Relaxed crystal structures

CrTaSe5 (P21/m), relaxed in r2SCAN+rVV10:
{"group": "P2_1/m", "cell": {"a": 9.144, "b": 3.545, "c": 10.444, "beta": 116.88}, "sites": [["Cr", "2e", 0.0746, 0.25, 0.395], ["Ta", "2e", 0.7639, 0.25, 0.8618], ["Se", "2e", 0.0211, 0.25, 0.1346], ["Se", "2e", 0.1384, 0.25, 0.652], ["Se", "2e", 0.3318, 0.25, 0.0013], ["Se", "2e", 0.4744, 0.25, 0.2584], ["Se", "2e", 0.7194, 0.25, 0.5861]]}

Co2Ta4Se13 (C2/m), relaxed in r2SCAN+rVV10:
{"group": "C2/m", "cell": {"a": 13.161, "b": 3.399, "c": 19.562, "beta": 108.05}, "sites": [["Co", "4i", 0.2328, 0, 0.2859], ["Ta", "4i", 0.2556, 0, 0.5908], ["Ta", "4i", 0.3683, 0, 0.8402], ["Se", "2a", 0, 0, 0], ["Se", "4i", 0.0266, 0, 0.8727], ["Se", "4i", 0.1295, 0, 0.4534], ["Se", "4i", 0.1799, 0, 0.7584], ["Se", "4i", 0.2012, 0, 0.0832], ["Se", "4i", 0.3782, 0, 0.3932], ["Se", "4i", 0.3962, 0, 0.7133]]}

FeV2Se5 (Cmcm), relaxed in r2SCAN+rVV10:
{"group": "Cmcm", "cell": {"a": 3.387, "b": 12.892, "c": 15.434}, "sites": [["Fe", "4c", 0, 0.1903, 0.25], ["V", "8f", 0, 0.2809, 0.6019], ["Se", "4c", 0, 0.8198, 0.25], ["Se", "8f", 0, 0.0808, 0.1306], ["Se", "8f", 0, 0.3499, 0.0517]]}

Co3Ta4Se12 (P-1), relaxed in r2SCAN+rVV10:
{"group": "P-1", "cell": {"a": 3.409, "b": 6.788, "c": 17.961, "alpha": 89.14, "beta": 86.38, "gamma": 75.53}, "sites": [["Co", "1a", 0, 0, 0], ["Co", "2i", 0.256, 0.8253, 0.7191], ["Ta", "2i", 0.2534, 0.0819, 0.4045], ["Ta", "2i", 0.3204, 0.0923, 0.1472], ["Se", "2i", 0.0247, 0.1875, 0.8907], ["Se", "2i", 0.1454, 0.1899, 0.5502], ["Se", "2i", 0.1506, 0.3911, 0.2337], ["Se", "2i", 0.2532, 0.7002, 0.9311], ["Se", "2i", 0.3742, 0.9159, 0.2777], ["Se", "2i", 0.3973, 0.6356, 0.607]]}

TaSe2 (P63/mmc), relaxed in r2SCAN+rVV10:
{"group": "P6_3/mmc", "cell": {"a": 3.456, "c": 12.91}, "sites": [["Ta", "2b", 0, 0, 0.25], ["Se", "4f", "1/3", "2/3", 0.1211]]}

FeSe (I4/mmm), relaxed in r2SCAN+rVV10:
{"group": "I4/mmm", "cell": {"a": 3.895, "c": 13.101}, "sites": [["Fe", "4d", 0, 0.5, 0.25], ["Se", "4e", 0, 0, 0.3601]]}
